Relaxed point defects in Ge13Sb13Te32 (P1)

Each is one defect in a periodic cell, named by the atoms that it adds and removes. Nearby atoms may have rearranged, and its site needn't be the most stable one. Unless it was free, the lattice is the bulk crystal's, which may come from another functional.

One interstitial H atom (Ge13HSb13Te32), relaxed in r2SCAN+rVV10 with the lattice free:
59
Lattice="12.2063 -0.1244 -0.1458 -0.1472 0.3047 12.1423 -0.0776 -11.9073 12.1348" pbc="T T T"
Te 12.168 -0.428 2.552
Te 6.091 -0.272 2.638
Te 12.128 -3.256 5.473
Te 6.049 -3.22 5.566
Te 9.147 0.01 5.71
Te 2.889 -0.011 5.784
Sb 2.878 -3.183 5.887
Sb 8.968 -3.072 5.866
Te 6.03 -6.092 8.608
Te -0.004 -5.975 8.685
Te 3.156 -3.13 8.732
Te 9.18 -3.077 8.66
Sb -0.055 -2.943 8.7
Te 6.109 -0.14 8.688
Ge 8.902 0.111 8.74
Te -0.004 0.165 8.714
Ge 3.115 -5.914 8.828
Te 9.036 -6.016 11.535
Te 5.975 -3.069 11.644
Te 6.02 -9.036 11.734
Te 3.109 -5.939 11.706
Sb 11.945 -5.903 11.697
Te 2.852 0.033 11.725
Te 9.1 0.094 11.669
Te -0.088 -9.061 11.836
Te 0.016 -2.896 11.767
Sb 9.073 -8.973 11.907
Sb 2.959 -8.903 11.946
Sb 8.836 -2.985 11.929
Ge 12.032 -11.949 11.987
Ge 5.932 -5.821 12.034
Ge 2.835 -2.877 11.98
Te 3.041 -2.958 14.712
Te 9.128 -8.992 14.764
Te 3.027 -8.872 14.828
Te 6.006 -5.976 14.756
Ge 5.966 -3.067 14.767
Te 9.074 -3.062 14.753
Sb 8.946 -11.831 14.878
H 0.012 -7.362 14.891
Ge 8.792 -5.845 14.883
Te -0.023 -5.688 14.884
Sb 2.712 -11.658 14.982
Ge 2.874 -5.694 15.017
Te 11.998 -8.973 17.69
Te 6.024 -8.837 17.708
Te 9.006 -5.936 17.695
Te 2.901 -5.882 17.809
Ge 11.8 -5.721 17.843
Ge 11.995 -11.674 17.868
Ge 9.045 -8.821 17.891
Sb 5.831 -11.645 17.979
Ge 5.699 -5.694 18.011
Te 8.983 -8.93 20.692
Sb 5.882 -8.689 20.681
Te 2.856 -8.842 20.758
Sb -0.179 -8.689 20.761
Ge 2.742 -11.56 20.954
Sb 5.748 -11.625 24.036

One interstitial B atom (BGe26Sb26Te64), relaxed in r2SCAN+rVV10 with the lattice free:
117
Lattice="-0.0647 -11.8561 12.1422 -12.1233 12.164 0.0242 -12.1296 11.523 -24.3113" pbc="T T T"
Te -12.135 11.201 -21.653
Te -21.163 20.511 -21.67
Te -15.335 14.493 -21.594
Te -18.159 17.557 -21.584
Sb -14.987 11.68 -21.533
Ge -20.945 17.761 -21.393
Te -12.252 8.404 -18.706
Te -18.165 14.705 -18.651
Te -15.161 11.6 -18.552
Te -21.158 17.577 -18.602
Sb -18.275 11.922 -18.394
Sb -21.294 20.589 -18.39
Ge -18.364 17.831 -18.326
Te -15.099 14.573 -15.673
Sb -18.203 14.821 -15.674
Te -12.211 5.504 -15.643
Sb -12.289 8.545 -15.626
Te -15.273 8.558 -15.585
Te -12.19 11.606 -15.624
Te -21.208 14.609 -15.632
Te -18.292 17.751 -15.575
Te -9.114 8.463 -15.523
Te -18.294 11.557 -15.455
Ge -15.039 11.691 -15.527
Ge -21.096 11.884 -15.394
Ge -21.213 17.826 -15.419
Te -15.32 5.634 -12.629
Te -9.097 5.648 -12.562
Te -12.126 8.639 -12.559
Te -15.092 11.7 -12.59
Te -12.161 2.463 -12.534
Te -18.299 8.588 -12.542
Te -21.32 11.605 -12.507
Te -18.181 14.77 -12.485
Sb -15.122 8.672 -12.383
Sb -18.142 11.796 -12.354
Ge -18.101 17.771 -12.372
Sb -21.225 14.843 -12.29
Sb -12.192 5.723 -12.197
Ge -21.079 8.727 -12.235
Ge -24.224 11.853 -12.197
Ge -18.164 5.818 -12.132
Te -15.232 8.631 -9.458
Te -9.14 8.674 -9.489
Te -12.148 11.526 -9.488
Te -9.183 2.745 -9.443
Te -12.134 5.65 -9.415
Ge -18.247 8.617 -9.436
Te -18.236 11.701 -9.379
Sb -15.046 12.005 -9.356
Te -15.336 14.846 -9.431
Sb -9.103 -0.075 -9.257
Ge -14.925 5.82 -9.308
Ge -8.88 5.877 -9.266
Te -12.233 2.673 -6.536
Te -6.045 2.84 -6.542
Te -15.118 5.704 -6.502
Te -9.069 5.707 -6.468
Te -18.324 8.75 -6.488
Te -12.272 8.719 -6.513
Te -15.184 11.907 -6.399
Te -9.273 -0.284 -6.345
Ge -12.196 -0.043 -6.308
Sb -6.147 0.022 -6.331
Ge -15.076 2.838 -6.335
Sb -15.303 8.845 -6.337
Ge -12.311 5.927 -6.228
Ge -6.28 5.91 -6.213
Sb -9.278 8.71 -6.165
Sb -12.123 2.836 -3.588
Sb -6.082 2.976 -3.597
Te -9.084 2.752 -3.484
Te -2.973 2.751 -3.532
Te -12.224 5.818 -3.477
Te -6.171 5.894 -3.484
Sb -12.31 8.858 -3.471
Te -15.289 8.892 -3.417
Te -12.19 11.93 -3.448
Ge -15.037 12.05 -3.362
Te -6.158 -0.319 -3.329
Ge -8.971 0.016 -3.252
Ge -9.092 5.959 -3.263
Te -9.146 8.762 -3.323
Te -2.954 -0.119 -0.476
Te -15.279 5.913 -0.524
Te -9.187 -0.248 -0.373
Te -12.16 2.777 -0.383
Te -6.051 2.928 -0.351
Te -9.088 5.964 -0.379
Sb -14.994 8.983 -0.403
Te -12.103 8.956 -0.385
Sb -6.012 0.045 -0.345
Sb -9.105 3.003 -0.162
Te -6.099 -3.37 -0.138
Ge -8.972 -3.148 -0.135
Ge -12.099 -0.008 -0.061
Sb -15.168 3.026 -0.149
Sb -12.142 6.014 -0.035
B -5.519 -3.863 2.038
Te -6.072 -6.021 2.539
Te -3.338 -3.372 2.532
Te -9.248 3.117 2.726
Te -6.186 -0.062 2.81
Ge -14.84 5.972 2.837
Te -12.117 5.978 2.756
Sb -9.277 0.345 2.931
Ge -6.656 -2.642 3.227
Te -2.96 -6.164 5.616
Te -12.21 2.996 5.648
Te -6.267 -3.064 5.816
Sb -3.107 -2.995 5.842
Te -9.314 0.04 5.847
Ge -15.034 3.157 5.822
Ge -12.192 0.277 5.884
Ge -12.272 6.255 5.942
Sb -12.113 3.162 8.606
Sb -3.043 -8.804 12

One interstitial N atom (Ge26NSb26Te64), relaxed in r2SCAN+rVV10 with the lattice free:
117
Lattice="11.9693 -12.0678 0.1546 -11.9841 0.1752 12.0007 -12.3851 11.3864 -24.5556" pbc="T T T"
Te -9.468 8.26 -21.899
Te -6.477 5.305 -21.802
Te -0.393 -0.973 -21.747
Te -3.615 2.333 -21.681
Ge -9.241 5.513 -21.673
Sb -3.171 -0.502 -21.641
Te -12.389 8.296 -18.931
Te -6.428 2.439 -18.833
Te -9.393 5.306 -18.828
Te -3.332 -0.589 -18.671
Ge -12.196 5.496 -18.652
Sb -9.172 8.27 -18.623
Sb -6.413 -0.354 -18.535
Te -9.412 2.281 -15.878
Sb -6.308 2.593 -15.916
Te -12.435 5.377 -15.893
Te -3.317 2.378 -15.774
Te -6.366 5.473 -15.821
Te -15.45 8.413 -15.817
Sb -12.423 8.415 -15.827
Te -6.499 -0.778 -15.708
Te -0.408 -0.57 -15.721
Ge -9.284 5.509 -15.687
Te 2.663 -3.757 -15.588
Ge -3.233 -0.507 -15.619
Te -15.501 5.44 -12.918
Te -18.468 8.388 -12.906
Te -9.506 -0.699 -12.752
Te -12.41 2.312 -12.772
Te -3.336 -0.516 -12.689
Te -6.32 2.547 -12.667
Te -9.306 5.488 -12.746
Te -0.365 -3.565 -12.612
Ge -12.338 -0.482 -12.469
Sb -6.288 -0.353 -12.477
Sb -15.302 2.554 -12.492
Ge -18.32 5.641 -12.499
Sb -15.266 8.502 -12.517
Sb -9.238 2.544 -12.448
Sb -12.303 5.574 -12.396
Ge -0.325 -0.311 -12.269
Ge 2.968 -3.635 -12.235
Ge -18.436 8.372 -9.824
Te -3.485 -3.626 -9.556
Te 2.709 -3.521 -9.553
Te -6.325 -0.588 -9.607
Te -0.195 -0.58 -9.575
Te -9.384 2.622 -9.61
Te -12.382 5.482 -9.612
Ge -15.126 5.621 -9.563
Sb -9.209 -0.199 -9.51
Te -3.412 2.681 -9.473
Te 5.704 -6.469 -9.449
Sb -2.986 -0.16 -9.396
Ge 2.937 -6.276 -9.269
Te -6.307 -3.581 -6.713
Te -12.329 2.57 -6.739
Te -15.276 5.569 -6.743
Te -0.2 -3.421 -6.571
Te -9.359 -0.421 -6.589
Ge -15.13 2.666 -6.559
Te -6.22 2.773 -6.642
Ge -18.096 5.731 -6.582
Te 2.794 -6.434 -6.453
Ge -12.225 -0.18 -6.535
Te -3.097 -0.243 -6.445
Sb -6.145 -0.029 -6.352
Ge 0.012 -6.224 -6.29
Sb 3.013 -3.388 -6.257
Sb -3.049 -3.378 -6.226
Sb -12.116 2.746 -3.795
Ge -9.057 -0.071 -3.669
Sb -6.112 2.955 -3.746
Te -9.196 2.635 -3.597
Te -0.246 -6.35 -3.537
Te 5.818 -6.241 -3.479
Sb -0.224 -3.303 -3.463
Te -6.316 -0.425 -3.532
Te -0.171 -0.217 -3.477
Te 8.862 -9.346 -3.408
Te 2.886 -3.375 -3.379
Te -3.257 -3.319 -3.449
Ge 2.922 -6.17 -3.289
Ge -2.993 -0.142 -3.347
Te -9.591 -0.667 -0.853
Te -12.211 2.629 -0.57
Te -3.304 -6.278 -0.547
Te -6.296 -3.407 -0.55
Te -3.132 -0.149 -0.458
Te 2.928 -6.159 -0.351
Te -0.118 -3.181 -0.406
Te 5.895 -9.058 -0.302
Sb -15.087 2.937 -0.291
Ge -6.109 -6.149 -0.178
Sb -3.054 -3.154 -0.163
Sb -6.33 0.159 -0.154
Sb -0.026 -6.1 -0.042
Sb -8.969 2.785 -0.034
N -8.462 0.611 0.336
Ge -6.259 -3.429 2.511
Te -3.276 -3.291 2.633
Sb -8.907 0.203 2.566
Te -0.17 -6.241 2.737
Te -6.054 -0.297 2.664
Ge -2.92 -6.111 2.767
Te 2.87 -9.054 2.93
Te -6.099 -3.243 5.475
Te -0.143 -9.162 5.633
Te -3.096 -6.159 5.598
Ge -14.906 3.015 5.642
Te -9.114 -0.094 5.664
Ge -11.958 0.162 5.724
Ge -5.928 -5.997 5.753
Sb -2.853 -3.028 5.959
Sb 0.052 -8.977 8.587
Ge 3.105 -11.841 8.88
Ge -8.835 -2.939 11.948

One interstitial He atom (Ge26HeSb26Te64), relaxed in r2SCAN+rVV10 with the lattice free:
117
Lattice="11.9979 -0.195 -12.0075 -11.9994 -11.684 24.1624 -36.3747 -11.9507 23.8028" pbc="T T T"
Te 2.889 -3.371 -3.369
Te -0.132 -3.179 -0.403
Sb -3.077 -3.186 -0.155
Te -6.285 -6.225 2.574
Te -0.191 -6.204 2.742
Te -3.279 -3.256 2.654
Ge -2.938 -6.063 2.805
Te -6.101 -3.207 5.505
Te -9.193 -6.216 5.557
Te -3.098 -6.127 5.623
Ge -5.933 -5.96 5.807
Sb -8.98 -3.226 5.767
Sb -2.849 -3.006 5.972
Te -15.27 -9.249 8.422
Sb -12.199 -9.105 8.401
Te -9.184 -9.184 8.541
Sb -6.168 -8.928 8.49
Te -12.242 -6.124 8.486
Te -3.078 -9.118 8.612
Sb -0.01 -8.971 8.572
Te -6.173 -6.036 8.566
Ge -9.076 -5.98 8.705
Te -18.322 -9.111 11.476
Te -15.312 -6.041 11.47
Te -12.235 -9.194 11.582
Te -9.101 -5.965 11.635
Te -6.137 -8.976 11.725
Ge -12.131 -11.977 11.921
Sb -15.139 -8.927 11.882
Sb -9.077 -8.918 11.936
Sb -12.113 -5.908 11.97
Te -24.394 -12.454 14.441
Te -18.34 -12.296 14.577
Te -12.197 -12.328 14.621
He -18.447 -9.191 14.551
Te -21.569 -9.018 14.578
Te -15.296 -8.98 14.708
Te -6.144 -12.12 14.763
Sb -21.242 -11.831 14.755
Sb -14.986 -11.82 14.78
Te -9.235 -8.888 14.78
Sb -9.045 -11.71 14.938
Te -24.339 -9.073 17.448
Te -27.283 -12.035 17.542
Te -18.212 -8.882 17.591
Te -12.152 -8.939 17.628
Te -21.347 -12.04 17.663
Te -15.093 -11.902 17.722
Ge -24.233 -11.815 17.685
Te -9.16 -11.915 17.845
Sb -18.19 -11.673 17.835
Ge -14.956 -8.82 17.835
Ge -12.047 -11.678 17.862
Te -27.438 -15.085 20.546
Sb -24.407 -15.102 20.537
Te -30.478 -12.229 20.468
Te -24.355 -12.019 20.492
Te -21.295 -15.188 20.613
Ge -27.179 -11.928 20.611
Te -15.252 -14.952 20.725
Sb -12.218 -14.969 20.715
Te -18.291 -12.095 20.659
Te -12.167 -11.886 20.67
Ge -14.989 -11.802 20.791
Ge -21.057 -11.712 20.769
Te -30.478 -15.166 23.445
Te -33.458 -12.133 23.457
Te -27.241 -11.944 23.515
Te -24.32 -14.999 23.58
Te -18.29 -15.026 23.628
Te -21.271 -12 23.637
Sb -30.255 -11.809 23.727
Te -15.052 -11.814 23.694
Ge -30.328 -17.917 23.841
Ge -33.222 -15.025 23.759
Sb -27.266 -15.007 23.829
Ge -21.034 -14.89 23.942
Sb -18.067 -11.675 23.912
Ge -18.139 -17.779 24.029
Te -30.481 -18.074 26.547
Ge -30.456 -15.19 26.522
Te -33.463 -15.105 26.453
Te -27.471 -15.082 26.635
Te -21.275 -14.969 26.636
Te -24.395 -18.028 26.722
Ge -33.246 -17.865 26.712
Ge -18.266 -15.03 26.708
Ge -27.139 -17.896 26.783
Ge -21.047 -17.738 26.894
Te -36.374 -15.022 29.43
Te -33.384 -18.028 29.538
Te -30.287 -15.029 29.48
Te -27.287 -17.947 29.601
Te -24.186 -14.893 29.609
Ge -36.191 -17.821 29.721
Sb -33.166 -15.04 29.749
Ge -30.121 -17.785 29.77
Ge -24 -17.693 29.901
Sb -27.036 -14.828 29.953
Sb -30.361 -20.749 32.407
Te -33.373 -21.003 32.51
Te -36.428 -17.941 32.468
Te -30.361 -17.861 32.526
Ge -33.262 -17.797 32.683
Te -39.495 -17.857 35.448
Te -36.432 -21.01 35.563
Te -33.287 -17.783 35.615
Ge -36.321 -23.794 35.902
Sb -39.327 -20.746 35.859
Sb -33.267 -20.731 35.904
Sb -36.306 -17.729 35.95
Te -39.602 -20.805 38.68
Sb -39.181 -23.637 38.764
Te -42.419 -20.712 41.503
Sb -42.383 -23.5 41.804
Ge -39.133 -20.64 41.803
Ge -45.242 -23.53 44.749

One interstitial C atom (CGe26Sb26Te64), relaxed in r2SCAN+rVV10 with the lattice free:
117
Lattice="-0.0801 -11.8588 12.1678 -12.057 12.1666 0.0401 -12.1083 11.4509 -24.4195" pbc="T T T"
Te -21.145 20.468 -21.784
Te -12.101 11.16 -21.75
Te -18.164 17.53 -21.719
Sb -14.903 11.632 -21.613
Te -15.233 14.481 -21.639
Ge -20.938 17.719 -21.51
Te -12.195 8.346 -18.786
Te -18.094 14.675 -18.727
Te -21.079 17.549 -18.696
Te -15.133 11.541 -18.639
Sb -21.29 20.493 -18.488
Ge -18.259 17.79 -18.43
Te -12.135 5.434 -15.763
Te -21.144 14.54 -15.757
Sb -18.058 14.811 -15.763
Te -9.05 8.388 -15.659
Sb -12.197 8.562 -15.684
Te -12.215 11.545 -15.736
Te -15.056 14.53 -15.712
Te -18.139 17.707 -15.694
Te -15.203 8.481 -15.624
Te -18.243 11.473 -15.594
Ge -15.081 11.659 -15.549
Ge -21.046 17.745 -15.474
Te -12.164 2.399 -12.664
Te -15.225 5.574 -12.709
Te -9.01 5.556 -12.646
Te -18.289 8.607 -12.627
Te -12.122 8.553 -12.632
Te -21.31 11.59 -12.604
Te -15.226 11.667 -12.631
Te -18.113 14.804 -12.577
Sb -18.264 11.881 -12.357
Sb -12.27 5.643 -12.271
Ge -9.252 8.497 -12.309
Sb -15.418 8.65 -12.299
Ge -12.269 11.803 -12.277
Sb -21.241 14.752 -12.332
Ge -18.332 5.823 -12.235
Te -9.066 8.635 -9.616
Te -12.045 11.554 -9.569
Te -9.166 2.7 -9.53
Te -12.138 5.558 -9.489
Te -6.081 5.678 -9.538
Ge -18.258 8.571 -9.532
Te -15.211 8.57 -9.498
Te -18.179 11.679 -9.478
Ge -14.885 5.75 -9.355
Sb -21.105 12.047 -9.384
Sb -14.869 11.977 -9.368
Te -15.231 14.831 -9.412
Ge -8.87 5.873 -9.299
Te -12.175 2.675 -6.556
Te -6.027 2.857 -6.554
Te -18.222 8.71 -6.567
Te -9.25 -0.321 -6.494
Te -15.036 5.689 -6.546
Te -9.011 5.745 -6.502
Te -12.155 8.737 -6.534
Ge -12.191 -0.05 -6.381
Te -15.085 11.895 -6.396
Sb -6.176 0.036 -6.262
Ge -15.051 2.859 -6.335
Ge -12.185 5.964 -6.286
Ge -6.218 5.992 -6.262
Sb -9.196 8.806 -6.268
Sb -15.291 8.885 -6.171
Sb -11.959 2.905 -3.632
Sb -5.986 3.027 -3.644
Ge -8.957 -0.01 -3.547
Te -2.972 2.725 -3.524
Te -12.085 5.787 -3.531
Te -6.052 5.911 -3.528
Te -6.182 -0.332 -3.426
Te -9.04 2.711 -3.401
Te -15.168 8.833 -3.382
Te -9.011 8.811 -3.408
Sb -12.166 8.936 -3.417
Te -12.14 11.915 -3.424
Ge -14.991 12.04 -3.273
Ge -8.947 6.018 -3.247
Te -9.65 -0.583 -0.814
Te -15.188 5.935 -0.475
Te -6.243 -3.261 -0.432
Te -3.009 -0.122 -0.428
Te -12.11 2.698 -0.399
Te -6.008 3.158 -0.372
Te -8.964 6.112 -0.384
Te -12.075 8.983 -0.375
Ge -6.186 -6.036 -0.069
Sb -3.356 -3.107 -0.122
Sb -15.177 3.067 -0.064
Ge -9.199 8.966 -0.093
Sb -6.429 0.319 -0.003
Sb -12.213 6.072 -0.034
Ge -12.097 12.182 -0.02
Sb -9.087 2.859 0.132
C -8.541 0.726 0.445
Ge -6.181 -3.306 2.617
Sb -8.944 0.311 2.613
Te -3.139 -3.252 2.674
Te -12.105 5.906 2.732
Te -6.035 -0.182 2.789
Te -9.089 3.108 2.945
Ge -14.863 6.093 2.855
Te -2.958 -6.133 5.632
Te -6.152 -3.1 5.605
Te -12.152 3.013 5.677
Te -9.224 0.029 5.881
Ge -12.108 0.299 5.937
Ge -14.993 3.203 5.886
Ge -12.201 6.293 5.936
Sb -3.226 -2.913 6.009
Sb -6.219 0.423 5.986
Sb -11.953 3.272 8.619
Ge -8.962 0.333 8.859
Sb -3.151 -8.748 12.123

One interstitial P atom (Ge26PSb26Te64), relaxed in r2SCAN+rVV10 with the lattice free:
117
Lattice="-0.1372 -11.8951 12.2118 -12.1186 12.1756 0.069 -11.9897 11.5795 -24.3595" pbc="T T T"
Te -18.046 17.574 -21.65
Te -21.009 20.596 -21.723
Te -14.767 14.422 -21.621
Te -12.38 10.565 -21.366
Ge -20.863 17.831 -21.436
Te -18.048 14.755 -18.718
Te -12.131 8.366 -18.583
Te -21.048 17.642 -18.634
Te -15.158 11.613 -18.492
Ge -12.128 11.801 -18.417
Ge -18.25 17.869 -18.377
Sb -21.289 20.623 -18.387
Te -12.043 5.506 -15.67
Te -21.107 14.638 -15.683
Te -15.013 14.611 -15.66
Sb -18.05 14.886 -15.74
Te -8.96 8.488 -15.592
Te -18.216 11.555 -15.568
Te -12.131 11.625 -15.587
Te -18.114 17.783 -15.643
Te -15.13 8.551 -15.498
Sb -12.127 8.637 -15.53
Ge -14.99 11.747 -15.445
Ge -21.036 11.904 -15.408
Ge -21.022 17.863 -15.423
Te -12.036 2.706 -12.747
Te -15.153 5.642 -12.589
Te -8.91 5.726 -12.611
Te -18.04 14.847 -12.59
Te -18.213 8.59 -12.529
Te -12.032 8.769 -12.478
Te -21.2 11.642 -12.542
Te -15.011 11.742 -12.524
Ge -9.192 8.834 -12.262
Sb -18.107 11.934 -12.255
Sb -21.131 14.995 -12.284
Sb -15.328 8.691 -12.21
Ge -18.207 5.821 -12.123
Sb -12.189 5.843 -12.145
Ge -11.84 0.075 -11.929
P -11.563 0.91 -9.703
Te -9.057 8.729 -9.554
Te -8.497 2.856 -9.537
Te -6.071 5.765 -9.5
Ge -18.171 8.596 -9.451
Te -12.083 11.62 -9.479
Te -12.083 5.546 -9.386
Te -15.123 8.595 -9.391
Te -18.049 11.655 -9.449
Te -15.343 14.896 -9.37
Sb -9.181 0.122 -9.319
Ge -14.914 5.797 -9.264
Ge -8.942 5.949 -9.279
Sb -15.047 12.036 -9.291
Te -12.227 2.642 -6.475
Te -6.036 2.867 -6.509
Te -15.075 5.707 -6.456
Te -9.032 5.754 -6.476
Te -12.203 8.733 -6.484
Te -18.262 8.756 -6.479
Te -9.33 -0.255 -6.371
Te -15.184 11.926 -6.318
Sb -6.25 0.058 -6.23
Ge -15.139 2.866 -6.248
Ge -12.264 5.961 -6.222
Ge -6.232 5.988 -6.231
Sb -9.25 8.739 -6.244
Sb -15.346 8.906 -6.091
Sb -12.03 2.92 -3.588
Sb -6.005 3.015 -3.576
Te -2.948 2.739 -3.523
Te -9.058 2.769 -3.457
Te -12.11 5.819 -3.461
Te -6.076 5.904 -3.493
Te -6.168 -0.338 -3.409
Te -9.027 8.779 -3.383
Sb -12.188 8.945 -3.375
Te -12.172 11.938 -3.417
Ge -8.989 5.973 -3.252
Te -15.184 8.861 -3.297
Ge -8.988 0.037 -3.249
Ge -15.058 12.061 -3.216
Te -6.203 -3.271 -0.387
Te -9.212 -0.215 -0.372
Te -2.999 -0.129 -0.368
Te -15.214 5.954 -0.403
Te -8.982 5.989 -0.372
Te -12.152 2.816 -0.335
Te -6.024 2.964 -0.327
Te -12.087 9.016 -0.328
Sb -3.328 -3.146 -0.068
Sb -6.124 0.057 -0.112
Sb -3.025 3.031 -0.07
Ge -9.238 9.067 -0.078
Ge -6.179 -6.04 0.033
Sb -15.181 3.082 0.013
Sb -9.164 3.059 -0.03
Sb -12.257 6.124 0.013
Ge -12.191 0.042 0.05
Ge -6.254 -3.263 2.708
Te -3.225 -3.311 2.75
Te -6.25 -0.154 2.729
Te -9.206 3.099 2.805
Te -12.16 5.99 2.802
Sb -3.086 -0.019 2.871
Sb -9.262 0.262 2.93
Ge -14.911 6.047 2.952
Te -12.291 2.958 5.645
Te -2.999 -6.186 5.681
Te -6.234 -3.122 5.678
Te -9.367 0.023 5.852
Ge -15.107 3.156 5.945
Ge -12.307 0.241 5.978
Sb -6.288 0.368 5.965
Ge -12.309 6.202 6.021
Sb -3.314 -2.982 6.072
Sb -12.087 3.22 8.59

One interstitial F atom (FGe26Sb26Te64), relaxed in r2SCAN+rVV10 with the lattice free:
117
Lattice="11.9719 -12.0711 0.235 -11.963 0.1174 11.9957 11.5318 -12.6109 -24.1763" pbc="T T T"
Te 14.469 -15.792 -21.479
Te 17.454 -18.765 -21.389
Sb 8.786 -12.568 -21.363
Te 20.509 -21.756 -21.274
Te 11.431 -13.528 -21.288
Ge 14.693 -18.563 -21.233
Te 17.502 -21.619 -18.433
Te 14.54 -18.764 -18.403
Te 11.545 -15.791 -18.441
Te 8.608 -12.582 -18.411
Ge 11.735 -18.574 -18.242
Sb 14.75 -15.776 -18.191
Sb 17.544 -24.408 -18.107
Te 8.623 -9.585 -15.584
Sb 17.582 -21.463 -15.521
Te 11.483 -18.656 -15.508
Te 5.438 -12.749 -15.506
Te 11.554 -12.539 -15.458
Te 17.546 -18.58 -15.408
Te 8.476 -15.606 -15.379
Sb 11.526 -15.596 -15.358
Ge 8.752 -12.463 -15.36
Te 14.501 -21.751 -15.328
Te 14.623 -15.726 -15.307
Ge 14.66 -18.538 -15.24
Ge 14.645 -24.486 -15.147
Te 11.425 -21.48 -12.649
Te 8.432 -18.572 -12.489
Te 5.478 -15.719 -12.491
Te 2.537 -12.733 -12.519
Te 5.615 -9.448 -12.504
Te 8.666 -12.46 -12.439
Te 14.644 -18.529 -12.287
Te 11.632 -15.457 -12.325
Ge 2.75 -15.598 -12.195
Sb 5.683 -12.362 -12.235
Sb 8.628 -21.474 -12.118
Ge 5.636 -18.471 -12.103
Sb 8.737 -15.532 -12.1
Sb 11.64 -18.493 -11.997
Sb 2.759 -9.396 -12.032
Ge -0.145 -12.125 -11.726
F 0.603 -10.874 -10.591
Ge 5.522 -15.755 -9.418
Te 5.61 -12.668 -9.356
Te 5.66 -6.359 -9.423
Te 8.501 -15.648 -9.289
Te 14.626 -15.477 -9.277
Te 11.747 -12.632 -9.339
Te 8.495 -9.346 -9.284
Te 11.581 -18.687 -9.215
Ge 8.829 -18.481 -9.162
Sb 2.755 -12.171 -9.163
Sb 8.976 -12.19 -9.205
Te 3.065 -9.333 -9.219
Ge 14.845 -18.228 -9.03
Te -0.354 -9.501 -6.574
Te 5.662 -15.625 -6.454
Te 5.726 -9.273 -6.416
Te 2.767 -6.376 -6.437
Te 8.666 -18.554 -6.34
Te 11.75 -15.465 -6.331
Te 2.604 -12.475 -6.278
Ge -0.25 -12.258 -6.346
Ge 5.839 -18.382 -6.181
Te 8.829 -12.302 -6.236
Sb 2.991 -3.4 -6.22
Ge 8.812 -21.448 -6.147
Sb 5.805 -12.066 -6.117
Ge 11.942 -18.256 -6.044
Sb 8.907 -15.431 -5.982
Sb -0.165 -9.292 -3.62
Sb 5.865 -9.099 -3.512
Te -0.268 -6.318 -3.525
Te 2.756 -9.411 -3.427
Te 8.855 -9.317 -3.393
Te 5.797 -6.222 -3.428
Te 5.656 -12.481 -3.284
Te 11.769 -12.253 -3.259
Ge 2.883 -6.179 -3.274
Te 2.858 -3.372 -3.341
Te 8.691 -15.34 -3.199
Sb 11.723 -15.331 -3.199
Ge 8.959 -12.203 -3.166
Ge 2.892 -12.137 -3.169
Te -3.324 -6.254 -0.529
Te -0.256 -9.403 -0.399
Te -0.155 -3.191 -0.4
Te 5.661 -15.438 -0.291
Te 2.694 -12.411 -0.305
Te 2.88 -6.18 -0.344
Te 8.915 -12.204 -0.246
Te 5.838 -9.176 -0.246
Ge -0.136 -12.237 -0.069
Sb 5.978 -12.075 -0.05
Sb -3.107 -9.158 -0.1
Sb -3.078 -3.231 -0.139
Ge 2.927 -15.313 0.022
Sb 2.929 -9.146 -0.002
Sb -0.111 -6.113 -0.041
Ge 5.836 -18.193 0.106
Te -0.212 -6.218 2.746
Te -3.335 -3.325 2.669
Ge 5.701 -15.451 2.774
Te 5.848 -12.323 2.83
Te 2.782 -9.102 2.831
Ge -2.951 -6.149 2.802
Sb 2.973 -11.936 2.985
Te -0.175 -9.227 5.532
Te -6.095 -3.27 5.511
Te -3.1 -6.21 5.629
Ge -2.941 -9.102 5.8
Ge -5.924 -6.029 5.8
Te 2.816 -12.159 5.905
Ge -0.033 -11.954 5.923
Sb -2.843 -3.105 6.02
Sb 0.049 -8.973 8.502
